Relaxed structures: Fm-3m Al(110) on P6/mmm AlB2(10-11)

9 cells of Al(110) on 8 of AlB2(10-11), with [1-1-4] along [10-1-2]; the film is strained by +0.2% and −1.3% in the plane and +0.8% along its normal. The learned potential PET-MAD placed the film on the substrate, for up to three pairs of terminations. DFT then relaxed up to 6 Å on each side of the interface, with the rest of the substrate held and the rest of the film rigid, and the same atoms of each slab alone.

The interface (Al129B96), relaxed in r2SCAN+rVV10:
225
Lattice="0 8.332 0 -11.9533 0 0 0 0 38.4" pbc="T T F"
B -8.968 1.978 7.286
B -5.979 1.978 7.286
B -2.991 1.978 7.286
B -0.003 1.978 7.286
B -10.462 6.144 7.286
B -7.473 6.144 7.286
B -4.485 6.144 7.286
B -1.497 6.144 7.286
Al -10.465 0.308 7.429
Al -7.476 0.308 7.429
Al -4.488 0.308 7.429
Al -1.5 0.308 7.429
Al -8.971 4.474 7.429
Al -5.982 4.474 7.429
Al -2.994 4.474 7.429
Al -0.006 4.474 7.429
B -10.461 2.587 7.797
B -7.473 2.587 7.797
B -4.485 2.587 7.797
B -1.496 2.587 7.797
B -8.967 6.753 7.797
B -5.979 6.753 7.797
B -2.991 6.753 7.797
B -0.002 6.753 7.797
B -10.456 3.67 9.176
B -7.468 3.67 9.176
B -4.48 3.67 9.176
B -1.491 3.67 9.176
B -11.95 7.836 9.176
B -8.962 7.836 9.176
B -5.974 7.836 9.176
B -2.985 7.836 9.176
Al -8.965 1.894 9.514
Al -5.977 1.894 9.514
Al -2.988 1.894 9.514
Al 0 1.894 9.514
Al -10.459 6.06 9.514
Al -7.471 6.06 9.514
Al -4.482 6.06 9.514
Al -1.494 6.06 9.514
B -10.457 0.055 9.823
B -7.469 0.055 9.823
B -4.48 0.055 9.823
B -1.492 0.055 9.823
B -11.951 4.221 9.823
B -8.963 4.221 9.823
B -5.974 4.221 9.823
B -2.986 4.221 9.823
B -10.458 1.156 11.162
B -7.47 1.156 11.162
B -4.481 1.156 11.162
B -1.493 1.156 11.162
B -8.964 5.322 11.162
B -5.976 5.322 11.162
B -2.987 5.322 11.162
B 0.001 5.322 11.162
Al -10.459 3.509 11.507
Al -7.471 3.509 11.507
Al -4.482 3.509 11.507
Al -1.494 3.509 11.507
Al -8.965 7.675 11.507
Al -5.977 7.675 11.507
Al -2.988 7.675 11.507
Al 0 7.675 11.507
B -8.965 1.694 11.845
B -5.977 1.694 11.845
B -2.988 1.694 11.845
B 0 1.694 11.845
B -10.459 5.86 11.845
B -7.471 5.86 11.845
B -4.482 5.86 11.845
B -1.494 5.86 11.845
B -8.965 2.766 13.197
B -5.977 2.766 13.197
B -2.988 2.766 13.197
B 0 2.766 13.197
B -10.459 6.932 13.197
B -7.471 6.932 13.197
B -4.482 6.932 13.197
B -1.494 6.932 13.197
Al -10.461 0.977 13.514
Al -7.471 0.971 13.509
Al -4.481 0.959 13.512
Al -1.497 0.966 13.521
Al -8.966 5.138 13.508
Al -5.972 5.128 13.51
Al -2.988 5.121 13.512
Al 0.001 5.131 13.516
B -10.457 3.334 13.848
B -7.472 3.333 13.843
B -4.482 3.324 13.835
B -11.95 7.501 13.85
B -8.966 7.505 13.845
B -5.978 7.495 13.84
B -2.985 7.496 13.841
B -1.49 3.324 13.851
B -5.978 0.245 15.17
B -2.988 0.231 15.187
B -8.966 0.272 15.171
B 0.001 0.258 15.181
B -10.452 4.429 15.171
B -7.465 4.424 15.169
B -4.481 4.395 15.168
B -1.489 4.4 15.188
Al -8.963 2.624 15.538
Al -5.96 2.613 15.539
Al -10.456 6.79 15.534
Al -7.456 6.781 15.529
Al -4.468 6.756 15.547
Al -3.006 2.568 15.561
Al -0.004 2.599 15.566
Al -1.51 6.761 15.553
B -7.463 0.813 15.829
B -4.484 0.776 15.834
B -2.993 4.936 15.831
B -8.954 4.991 15.831
B -5.965 4.957 15.824
B -10.46 0.827 15.853
B -1.496 0.792 15.859
B -11.944 4.969 15.853
B -10.454 1.933 17.22
B -7.463 1.913 17.176
B -4.483 1.869 17.167
B -1.496 1.886 17.214
B -5.964 6.049 17.161
B -2.984 6.032 17.161
B -11.933 6.074 17.207
B -8.951 6.1 17.188
Al -10.379 4.294 17.544
Al -8.906 0.114 17.564
Al -1.53 4.171 17.58
Al -7.396 4.257 17.614
Al -0.015 8.322 17.556
Al -5.894 0.057 17.663
B -5.955 2.433 17.795
B -3.005 2.389 17.845
B -8.935 2.468 17.821
B -1.496 6.545 17.849
B -7.434 6.614 17.797
B -4.468 6.569 17.803
B -10.43 6.653 17.831
B -0.001 2.428 17.917
Al -4.383 4.178 17.992
Al -2.902 8.248 18.008
Al -11.744 3.878 19.737
Al -0.739 1.16 19.81
Al -8.971 3.464 19.837
Al -10.335 7.94 19.792
Al -3.485 1.852 19.911
Al -6.212 2.718 19.906
Al -2.055 5.576 19.852
Al -4.808 6.43 19.907
Al -7.577 7.307 19.86
Al -5.535 0.367 21.209
Al -8.196 1.213 21.241
Al -4.204 4.12 21.218
Al -6.901 4.968 21.2
Al -2.817 7.845 21.209
Al -9.552 5.797 21.253
Al -0.208 6.805 21.4
Al -10.759 2.079 21.45
Al -1.634 3.151 21.462
Al -6.184 2.647 22.706
Al -11.485 4.468 22.744
Al -4.835 6.377 22.699
Al -7.518 7.249 22.717
Al -0.867 0.781 22.76
Al -3.551 1.707 22.768
Al -8.818 3.564 22.766
Al -2.213 5.451 22.769
Al -10.128 8.152 22.78
Al -5.523 0.314 24.135
Al -8.154 1.249 24.146
Al -4.19 4.021 24.132
Al -6.826 4.957 24.135
Al -2.86 7.731 24.143
Al -10.812 2.165 24.185
Al -1.528 3.101 24.186
Al -9.481 5.866 24.151
Al -0.19 6.797 24.173
Al -0.856 0.781 25.574
Al -3.513 1.707 25.574
Al -6.169 2.633 25.574
Al -8.825 3.559 25.574
Al -11.481 4.484 25.574
Al -2.184 5.41 25.574
Al -4.841 6.336 25.574
Al -7.497 7.262 25.574
Al -10.153 8.188 25.574
Al -5.502 0.317 27.018
Al -8.158 1.242 27.018
Al -10.814 2.168 27.018
Al -1.517 3.094 27.018
Al -4.174 4.02 27.018
Al -6.83 4.945 27.018
Al -9.486 5.871 27.018
Al -0.189 6.797 27.018
Al -2.845 7.723 27.018
Al -0.852 0.78 28.4
Al -3.508 1.706 28.4
Al -6.164 2.632 28.4
Al -8.821 3.558 28.4
Al -11.477 4.483 28.4
Al -2.18 5.409 28.4
Al -4.836 6.335 28.4
Al -7.492 7.261 28.4
Al -10.149 8.187 28.4
Al -5.499 0.317 29.872
Al -8.155 1.243 29.872
Al -10.812 2.168 29.872
Al -1.514 3.094 29.872
Al -4.171 4.02 29.872
Al -6.827 4.946 29.872
Al -9.483 5.872 29.872
Al -0.186 6.797 29.872
Al -2.843 7.723 29.872
Al -0.849 0.781 31.208
Al -3.506 1.707 31.208
Al -6.162 2.633 31.208
Al -8.818 3.559 31.208
Al -11.474 4.484 31.208
Al -2.177 5.41 31.208
Al -4.834 6.336 31.208
Al -7.49 7.262 31.208
Al -10.146 8.188 31.208

The strained slab of Fm-3m Al(110) alone (Al81), relaxed in r2SCAN+rVV10:
81
Lattice="0 8.332 0 -11.9533 0 0 0 0 25.6" pbc="T T F"
Al -0.811 0.734 7.133
Al -3.468 1.659 7.133
Al -6.124 2.585 7.133
Al -8.78 3.51 7.133
Al -11.437 4.436 7.133
Al -2.14 5.362 7.133
Al -4.796 6.288 7.133
Al -7.452 7.214 7.133
Al -10.108 8.14 7.133
Al -5.46 0.271 8.509
Al -8.117 1.196 8.509
Al -10.773 2.122 8.51
Al -1.476 3.048 8.51
Al -4.132 3.974 8.51
Al -6.789 4.899 8.509
Al -9.445 5.825 8.509
Al -0.148 6.751 8.509
Al -2.804 7.677 8.509
Al -0.813 0.734 9.955
Al -3.469 1.659 9.955
Al -6.125 2.585 9.955
Al -8.782 3.511 9.955
Al -11.438 4.437 9.955
Al -2.141 5.362 9.955
Al -4.797 6.288 9.955
Al -7.454 7.214 9.955
Al -10.11 8.14 9.955
Al -5.463 0.272 11.357
Al -8.119 1.197 11.357
Al -10.775 2.123 11.357
Al -1.478 3.049 11.357
Al -4.135 3.975 11.357
Al -6.791 4.9 11.357
Al -9.447 5.826 11.357
Al -0.15 6.752 11.357
Al -2.806 7.678 11.357
Al -0.816 0.736 12.793
Al -3.473 1.661 12.793
Al -6.129 2.587 12.793
Al -8.785 3.513 12.793
Al -11.441 4.439 12.793
Al -2.145 5.364 12.793
Al -4.801 6.29 12.793
Al -7.457 7.216 12.793
Al -10.113 8.142 12.793
Al -5.462 0.271 14.237
Al -8.118 1.196 14.237
Al -10.774 2.122 14.237
Al -1.478 3.048 14.237
Al -4.134 3.974 14.237
Al -6.79 4.899 14.237
Al -9.446 5.825 14.237
Al -0.149 6.751 14.237
Al -2.806 7.677 14.237
Al -0.812 0.734 15.619
Al -3.468 1.66 15.619
Al -6.125 2.586 15.619
Al -8.781 3.512 15.619
Al -11.437 4.438 15.619
Al -2.14 5.363 15.619
Al -4.796 6.289 15.619
Al -7.453 7.215 15.619
Al -10.109 8.141 15.619
Al -5.459 0.271 17.091
Al -8.115 1.197 17.091
Al -10.772 2.123 17.091
Al -1.475 3.048 17.091
Al -4.131 3.974 17.091
Al -6.787 4.9 17.091
Al -9.444 5.826 17.091
Al -0.147 6.751 17.091
Al -2.803 7.677 17.091
Al -0.809 0.736 18.427
Al -3.466 1.661 18.427
Al -6.122 2.587 18.427
Al -8.778 3.513 18.427
Al -11.434 4.439 18.427
Al -2.138 5.364 18.427
Al -4.794 6.29 18.427
Al -7.45 7.216 18.427
Al -10.106 8.142 18.427
